Relaxed structures from a DFT study of NiCp2 adsorbed on Ru(0001), with a quarter layer of O in hcp hollows (2×2)

They can include metastable forms and reference structures, such as a clean host or a free molecule. Learned potentials proposed many of the starting structures, and made any amorphous part.

A slab (C10H10NiO4Ru64, net moment 1.1 μB), relaxed in r2SCAN+rVV10 with the first 32 atoms held:
89
Lattice="10.788 0 0 -5.394 9.3427 0 0 0 28" pbc="T T F"
Ru 0 1.557 5
Ru 2.697 1.557 5
Ru 5.394 1.557 5
Ru 8.091 1.557 5
Ru -1.349 3.893 5
Ru 1.349 3.893 5
Ru 4.045 3.893 5
Ru 6.743 3.893 5
Ru -2.697 6.229 5
Ru 0 6.229 5
Ru 2.697 6.229 5
Ru 5.394 6.229 5
Ru -4.045 8.564 5
Ru -1.349 8.564 5
Ru 1.349 8.564 5
Ru 4.045 8.564 5
Ru 1.349 0.779 7.126
Ru 4.045 0.779 7.126
Ru 6.743 0.779 7.126
Ru 9.44 0.779 7.126
Ru 0 3.114 7.126
Ru 2.697 3.114 7.126
Ru 5.394 3.114 7.126
Ru 8.091 3.114 7.126
Ru -1.349 5.45 7.126
Ru 1.349 5.45 7.126
Ru 4.045 5.45 7.126
Ru 6.743 5.45 7.126
Ru -2.697 7.786 7.126
Ru 0 7.786 7.126
Ru 2.697 7.786 7.126
Ru 5.394 7.786 7.126
Ru 5.4 1.548 9.214
Ru 0.005 1.551 9.23
Ru -2.688 6.23 9.213
Ru 2.703 6.224 9.212
Ru 2.697 1.531 9.284
Ru 8.095 1.53 9.266
Ru -1.326 3.906 9.263
Ru 1.33 3.9 9.261
Ru 4.069 3.898 9.27
Ru 6.724 3.904 9.265
Ru -0.001 6.198 9.264
Ru 5.399 6.211 9.268
Ru -4.027 8.57 9.266
Ru -1.368 8.579 9.263
Ru 1.373 8.573 9.263
Ru 4.033 8.574 9.263
Ru 6.835 0.724 11.349
Ru 2.694 3.104 11.324
Ru 8.095 3.114 11.265
Ru -0.017 3.216 11.342
Ru 5.416 3.2 11.344
Ru 1.261 5.408 11.335
Ru 4.138 5.402 11.336
Ru 6.677 5.398 11.349
Ru 0.002 7.782 11.262
Ru 5.396 7.804 11.322
Ru -2.677 7.859 11.343
Ru 2.68 7.861 11.343
Ru 1.44 0.725 11.394
Ru 3.99 0.718 11.351
Ru 9.349 0.741 11.368
Ru -1.266 5.403 11.363
O -0.007 1.596 12.548
O 5.429 1.55 12.486
O -2.696 6.223 12.504
O 2.693 6.18 12.471
H 3.312 3.815 13.116
C 5.35 7.862 13.54
H 5.511 6.776 13.564
C 2.72 3.168 13.8
H 3.099 7.925 13.784
Ni 1.368 1.443 13.951
C 4.063 8.337 14.048
H 0.887 4.387 14.189
H 4.26 1.621 14.327
C -4.434 8.594 14.334
H -3.411 8.255 14.431
C 1.569 3.617 14.519
C 3.342 2.125 14.582
C 4.255 9.283 15.015
C 0.269 0.06 15.253
H 8.877 0.476 15.548
C 2.572 1.948 15.734
C 1.462 2.854 15.688
H 0.674 0.453 16.17
H 0.678 2.938 16.425
H 2.771 1.225 16.512

A slab (C10H10NiO4Ru64, net moment 1.2 μB), relaxed in r2SCAN+rVV10 with the first 32 atoms held:
89
Lattice="10.788 0 0 -5.394 9.3427 0 0 0 28" pbc="T T F"
Ru 0 1.557 5
Ru 2.697 1.557 5
Ru 5.394 1.557 5
Ru 8.091 1.557 5
Ru -1.349 3.893 5
Ru 1.349 3.893 5
Ru 4.045 3.893 5
Ru 6.743 3.893 5
Ru -2.697 6.229 5
Ru 0 6.229 5
Ru 2.697 6.229 5
Ru 5.394 6.229 5
Ru -4.045 8.564 5
Ru -1.349 8.564 5
Ru 1.349 8.564 5
Ru 4.045 8.564 5
Ru 1.349 0.779 7.126
Ru 4.045 0.779 7.126
Ru 6.743 0.779 7.126
Ru 9.44 0.779 7.126
Ru 0 3.114 7.126
Ru 2.697 3.114 7.126
Ru 5.394 3.114 7.126
Ru 8.091 3.114 7.126
Ru -1.349 5.45 7.126
Ru 1.349 5.45 7.126
Ru 4.045 5.45 7.126
Ru 6.743 5.45 7.126
Ru -2.697 7.786 7.126
Ru 0 7.786 7.126
Ru 2.697 7.786 7.126
Ru 5.394 7.786 7.126
Ru -0.004 1.55 9.238
Ru 5.401 1.551 9.224
Ru -2.687 6.224 9.212
Ru 2.698 6.236 9.218
Ru 2.702 1.535 9.256
Ru 8.102 1.532 9.272
Ru -1.329 3.903 9.264
Ru 1.33 3.907 9.269
Ru 4.065 3.909 9.264
Ru 6.731 3.905 9.267
Ru 0.003 6.2 9.261
Ru 5.402 6.2 9.264
Ru -4.018 8.566 9.255
Ru -1.373 8.572 9.255
Ru 1.366 8.579 9.256
Ru 4.029 8.584 9.258
Ru 1.459 0.697 11.327
Ru 3.957 0.725 11.333
Ru 2.688 3.122 11.311
Ru 8.112 3.102 11.317
Ru 5.387 3.22 11.324
Ru -1.267 5.421 11.349
Ru 1.267 5.435 11.346
Ru 4.14 5.427 11.347
Ru -0.005 7.784 11.256
Ru 2.694 7.838 11.32
Ru 5.398 7.788 11.259
Ru 6.79 0.719 11.388
Ru 9.345 0.695 11.437
Ru 0.009 3.22 11.367
Ru 6.667 5.415 11.355
Ru -2.694 7.863 11.357
O 0.105 1.543 12.492
O 5.294 1.613 12.478
O -2.695 6.216 12.51
O 2.713 6.235 12.506
H 3.505 3.595 13.18
H 7.023 0.702 13.419
C 7.98 1.247 13.495
C 8.085 2.705 13.539
H 7.189 3.325 13.603
Ni 0.607 2.694 13.92
C 2.717 3.279 13.888
H 3.241 1.148 14.29
C 8.944 0.696 14.359
H 1.739 5.244 14.367
C -1.634 2.986 14.47
C 2.72 2.043 14.597
C 1.883 4.205 14.615
H 3.685 8.984 14.557
H -1.458 3.971 14.881
C 9.624 1.759 14.996
C 1.898 2.185 15.722
C 1.383 3.52 15.741
H -0.55 1.631 15.871
H 1.681 1.411 16.442
H 0.725 3.936 16.49

A slab (C10H10NiO4Ru64), relaxed in r2SCAN+rVV10 with the first 32 atoms held:
89
Lattice="10.788 0 0 -5.394 9.3427 0 0 0 28" pbc="T T F"
Ru 0 1.557 5
Ru 2.697 1.557 5
Ru 5.394 1.557 5
Ru 8.091 1.557 5
Ru -1.349 3.893 5
Ru 1.349 3.893 5
Ru 4.045 3.893 5
Ru 6.743 3.893 5
Ru -2.697 6.229 5
Ru 0 6.229 5
Ru 2.697 6.229 5
Ru 5.394 6.229 5
Ru -4.045 8.564 5
Ru -1.349 8.564 5
Ru 1.349 8.564 5
Ru 4.045 8.564 5
Ru 1.349 0.779 7.126
Ru 4.045 0.779 7.126
Ru 6.743 0.779 7.126
Ru 9.44 0.779 7.126
Ru 0 3.114 7.126
Ru 2.697 3.114 7.126
Ru 5.394 3.114 7.126
Ru 8.091 3.114 7.126
Ru -1.349 5.45 7.126
Ru 1.349 5.45 7.126
Ru 4.045 5.45 7.126
Ru 6.743 5.45 7.126
Ru -2.697 7.786 7.126
Ru 0 7.786 7.126
Ru 2.697 7.786 7.126
Ru 5.394 7.786 7.126
Ru 2.7 1.534 9.248
Ru -0.002 1.564 9.229
Ru 5.406 1.553 9.212
Ru -2.689 6.224 9.209
Ru 2.698 6.23 9.216
Ru -1.368 8.583 9.248
Ru 8.084 1.538 9.259
Ru -1.34 3.899 9.281
Ru 1.325 3.912 9.262
Ru 4.069 3.905 9.266
Ru 6.744 3.891 9.284
Ru 0 6.2 9.27
Ru 5.395 6.206 9.273
Ru -4.029 8.576 9.253
Ru 1.371 8.576 9.269
Ru 4.027 8.58 9.278
Ru 1.456 0.739 11.326
Ru 3.954 0.734 11.338
Ru 6.805 0.715 11.35
Ru 2.692 3.113 11.255
Ru 5.376 3.202 11.347
Ru 4.116 5.39 11.35
Ru 6.668 5.403 11.33
Ru -0.001 7.789 11.258
Ru 5.39 7.795 11.315
Ru -2.687 7.891 11.313
Ru 2.678 7.862 11.35
Ru 9.361 0.723 11.381
Ru 8.099 3.118 11.441
Ru 0.013 3.222 11.359
Ru -1.263 5.424 11.361
Ru 1.274 5.407 11.357
O 0.068 1.528 12.543
O 5.341 1.545 12.479
O 2.695 6.216 12.504
O -2.69 6.301 12.464
H 5.687 6.786 13.214
C 8.109 3.774 13.594
H 7.295 4.487 13.647
C 7.894 2.38 13.689
Ni 10.178 0.363 13.842
H 6.907 1.948 13.751
C 5.536 7.636 13.893
H -3.201 8.502 14.098
C -1.387 4.067 14.223
H -0.947 5.054 14.282
C 8.99 1.807 14.505
H 3.404 7.338 14.504
C -4.209 8.423 14.479
C 4.347 7.837 14.663
C -0.907 2.936 14.8
H 8.57 1.277 15.358
H 0.019 2.857 15.354
C -4.732 9.108 15.581
C 4.677 8.749 15.696
H 1.195 0.453 16.219
H 4.005 9.089 16.469

A slab (C10H10NiO4Ru64), relaxed in r2SCAN+rVV10 with the first 32 atoms held:
89
Lattice="10.788 0 0 -5.394 9.3427 0 0 0 28" pbc="T T F"
Ru 0 1.557 5
Ru 2.697 1.557 5
Ru 5.394 1.557 5
Ru 8.091 1.557 5
Ru -1.349 3.893 5
Ru 1.349 3.893 5
Ru 4.045 3.893 5
Ru 6.743 3.893 5
Ru -2.697 6.229 5
Ru 0 6.229 5
Ru 2.697 6.229 5
Ru 5.394 6.229 5
Ru -4.045 8.564 5
Ru -1.349 8.564 5
Ru 1.349 8.564 5
Ru 4.045 8.564 5
Ru 1.349 0.779 7.126
Ru 4.045 0.779 7.126
Ru 6.743 0.779 7.126
Ru 9.44 0.779 7.126
Ru 0 3.114 7.126
Ru 2.697 3.114 7.126
Ru 5.394 3.114 7.126
Ru 8.091 3.114 7.126
Ru -1.349 5.45 7.126
Ru 1.349 5.45 7.126
Ru 4.045 5.45 7.126
Ru 6.743 5.45 7.126
Ru -2.697 7.786 7.126
Ru 0 7.786 7.126
Ru 2.697 7.786 7.126
Ru 5.394 7.786 7.126
Ru 0.007 1.552 9.216
Ru 5.401 1.552 9.213
Ru -2.689 6.224 9.213
Ru 2.703 6.225 9.214
Ru 2.702 1.528 9.271
Ru 8.095 1.528 9.271
Ru -1.323 3.905 9.267
Ru 1.326 3.908 9.264
Ru 4.074 3.899 9.27
Ru 6.718 3.902 9.267
Ru 0.004 6.199 9.268
Ru 5.398 6.215 9.273
Ru -4.025 8.572 9.269
Ru -1.369 8.576 9.268
Ru 1.374 8.573 9.271
Ru 4.029 8.574 9.266
Ru 2.695 3.113 11.265
Ru 8.093 3.113 11.265
Ru 4.122 5.388 11.35
Ru 6.675 5.393 11.347
Ru 0 7.784 11.266
Ru 5.395 7.783 11.339
Ru 1.44 0.738 11.361
Ru 3.974 0.734 11.361
Ru 6.824 0.73 11.361
Ru 9.359 0.743 11.358
Ru 0 3.213 11.352
Ru 5.394 3.201 11.364
Ru -1.264 5.401 11.362
Ru 1.271 5.405 11.36
Ru -2.684 7.867 11.355
Ru 2.686 7.866 11.356
O 0.007 1.584 12.48
O 5.402 1.553 12.503
O -2.689 6.211 12.503
O 2.701 6.208 12.502
H 5.4 6.497 13.649
C 5.395 7.583 13.57
H -3.236 7.944 14.151
H 3.236 7.928 14.156
C -4.262 8.282 14.193
C 4.259 8.273 14.198
C 0.708 0.168 14.764
C 10.07 0.164 14.765
H 1.347 0.969 15.103
H 9.426 0.963 15.101
Ni 5.39 8.093 15.982
H 4.931 5.334 16.308
C 5.157 6.227 16.871
H -3.405 6.304 16.851
C 6.444 6.743 17.151
H 3.136 7.074 17.314
C 4.209 7.156 17.398
C -4.499 7.954 17.917
C 4.916 8.191 18.092
H -3.692 8.576 18.273
H 4.469 9.033 18.596

The free adsorbate (C10H10Ni, net moment 2 μB), relaxed in r2SCAN+rVV10:
21
C10H10Ni
Ni 0 0 0
C -0.903 -1.557 1.208
C -1.926 -0.837 0.535
C -1.724 -0.991 -0.863
C -0.576 -1.805 -1.054
C -0.068 -2.154 0.226
H -0.772 -1.622 2.277
H -2.709 -0.26 1.003
H -2.327 -0.551 -1.643
H -0.152 -2.091 -2.004
H 0.808 -2.753 0.419
C 1.126 1.399 -1.214
C 2.001 0.786 -0.277
C 1.547 1.116 1.028
C 0.392 1.933 0.898
C 0.132 2.108 -0.488
H 1.194 1.324 -2.288
H 2.849 0.164 -0.515
H 1.991 0.788 1.955
H -0.195 2.335 1.709
H -0.687 2.666 -0.913

A slab (C10H10NiO4Ru64), relaxed in rev-vdW-DF2 with the first 32 atoms held:
89
Lattice="10.8452 0 0 -5.4226 9.3922 0 0 0 28.1484" pbc="T T F"
Ru 0 1.565 5.027
Ru 2.711 1.565 5.027
Ru 5.423 1.565 5.027
Ru 8.134 1.565 5.027
Ru -1.356 3.914 5.027
Ru 1.356 3.914 5.027
Ru 4.066 3.914 5.027
Ru 6.779 3.914 5.027
Ru -2.711 6.262 5.027
Ru 0 6.262 5.027
Ru 2.711 6.262 5.027
Ru 5.423 6.262 5.027
Ru -4.066 8.609 5.027
Ru -1.356 8.609 5.027
Ru 1.356 8.609 5.027
Ru 4.066 8.609 5.027
Ru 1.356 0.783 7.164
Ru 4.066 0.783 7.164
Ru 6.779 0.783 7.164
Ru 9.49 0.783 7.164
Ru 0 3.131 7.164
Ru 2.711 3.131 7.164
Ru 5.423 3.131 7.164
Ru 8.134 3.131 7.164
Ru -1.356 5.479 7.164
Ru 1.356 5.479 7.164
Ru 4.066 5.479 7.164
Ru 6.779 5.479 7.164
Ru -2.711 7.827 7.164
Ru 0 7.827 7.164
Ru 2.711 7.827 7.164
Ru 5.423 7.827 7.164
Ru 2.715 1.543 9.328
Ru 8.14 1.541 9.312
Ru 0.002 1.559 9.283
Ru 5.43 1.555 9.265
Ru -1.335 3.925 9.308
Ru 1.339 3.919 9.307
Ru 4.09 3.92 9.316
Ru 6.763 3.925 9.312
Ru -0.004 6.234 9.308
Ru 5.427 6.244 9.317
Ru -2.704 6.264 9.262
Ru 2.716 6.258 9.265
Ru -4.047 8.615 9.317
Ru -1.375 8.62 9.308
Ru 1.377 8.616 9.306
Ru 4.055 8.621 9.313
Ru 8.137 3.129 11.326
Ru 0 7.822 11.322
Ru 4.017 0.722 11.4
Ru 6.854 0.735 11.401
Ru 9.394 0.744 11.441
Ru 2.711 3.12 11.385
Ru -0.019 3.231 11.397
Ru 5.448 3.213 11.404
Ru -1.277 5.432 11.421
Ru 1.269 5.436 11.392
Ru 4.159 5.43 11.399
Ru 6.714 5.433 11.413
Ru -2.692 7.901 11.406
Ru 2.687 7.888 11.405
Ru 5.423 7.855 11.385
Ru 1.45 0.729 11.452
O 2.706 6.191 12.546
O 0.007 1.61 12.611
O 5.453 1.559 12.562
O -2.708 6.26 12.575
H 3.445 3.697 13.184
C 5.287 8.034 13.608
H 5.453 6.944 13.671
H 3.014 8.023 13.695
C 2.773 3.098 13.858
C 3.95 8.534 13.928
Ni 1.28 1.475 14.033
H 1.084 4.527 14.275
H 4.128 1.368 14.355
C -4.651 8.817 14.473
C 3.258 1.966 14.609
C 1.674 3.67 14.596
H -3.665 8.437 14.742
C 9.446 0.15 14.878
C -0.043 0.274 15.287
H 8.603 0.701 15.292
C 2.449 1.847 15.762
C 1.476 2.91 15.754
H 0.242 0.704 16.243
H 2.563 1.089 16.535
H 0.703 3.078 16.5

A slab (C10H10NiO4Ru64, net moment 0.2 μB), relaxed in vdW-DF2 with the first 32 atoms held:
89
Lattice="11.1785 0 0 -5.5893 9.6809 0 0 0 29.0136" pbc="T T F"
Ru 0 1.613 5.181
Ru 2.795 1.613 5.181
Ru 5.589 1.613 5.181
Ru 8.384 1.613 5.181
Ru -1.398 4.034 5.181
Ru 1.398 4.034 5.181
Ru 4.191 4.034 5.181
Ru 6.987 4.034 5.181
Ru -2.795 6.455 5.181
Ru 0 6.455 5.181
Ru 2.795 6.455 5.181
Ru 5.589 6.455 5.181
Ru -4.191 8.874 5.181
Ru -1.398 8.874 5.181
Ru 1.398 8.874 5.181
Ru 4.191 8.874 5.181
Ru 1.398 0.807 7.384
Ru 4.191 0.807 7.384
Ru 6.987 0.807 7.384
Ru 9.782 0.807 7.384
Ru 0 3.227 7.384
Ru 2.795 3.227 7.384
Ru 5.589 3.227 7.384
Ru 8.384 3.227 7.384
Ru -1.398 5.647 7.384
Ru 1.398 5.647 7.384
Ru 4.191 5.647 7.384
Ru 6.987 5.647 7.384
Ru -2.795 8.068 7.384
Ru 0 8.068 7.384
Ru 2.795 8.068 7.384
Ru 5.589 8.068 7.384
Ru 5.602 1.606 9.546
Ru -2.789 6.456 9.541
Ru 2.796 6.462 9.548
Ru -0.01 1.605 9.566
Ru 2.8 1.575 9.594
Ru 8.39 1.579 9.592
Ru 1.368 4.039 9.576
Ru 4.23 4.037 9.574
Ru -1.383 4.051 9.59
Ru 6.962 4.05 9.6
Ru -0.005 6.428 9.591
Ru 5.592 6.446 9.623
Ru -4.174 8.87 9.625
Ru -1.428 8.884 9.601
Ru 1.431 8.868 9.607
Ru 4.168 8.879 9.617
Ru 7.062 0.779 11.743
Ru 2.773 3.211 11.653
Ru 8.39 3.23 11.66
Ru 1.288 5.599 11.725
Ru 4.295 5.552 11.729
Ru 0.004 8.062 11.667
Ru 5.565 8.09 11.747
Ru 4.134 0.736 11.761
Ru 1.53 0.751 11.784
Ru 9.682 0.811 11.76
Ru 5.599 3.324 11.764
Ru 0.004 3.357 11.774
Ru -1.311 5.602 11.766
Ru 6.905 5.596 11.771
Ru -2.783 8.165 11.783
Ru 2.795 8.18 11.94
O 5.601 1.605 12.919
O 2.787 6.264 12.854
O -2.799 6.451 12.918
O 0.138 1.689 12.974
Ni 1.588 2.575 13.915
C 3.065 8.479 14.25
H 4.752 6.962 14.389
C 4.449 7.995 14.437
H 4.065 3.856 14.502
H 2.22 7.844 14.486
C 8.661 0.176 14.726
H 7.787 0.807 14.795
C 3.195 3.438 14.981
C 5.208 9.042 14.958
C 9.942 0.503 15.14
H 1.81 5.197 15.148
H -4.917 8.996 15.193
H 3.805 1.313 15.362
C 2.01 4.161 15.369
H 10.252 1.466 15.513
C 3.073 2.095 15.484
C 1.169 3.265 16.085
C 1.825 1.996 16.158
H 0.195 3.501 16.485
H 1.43 1.108 16.625
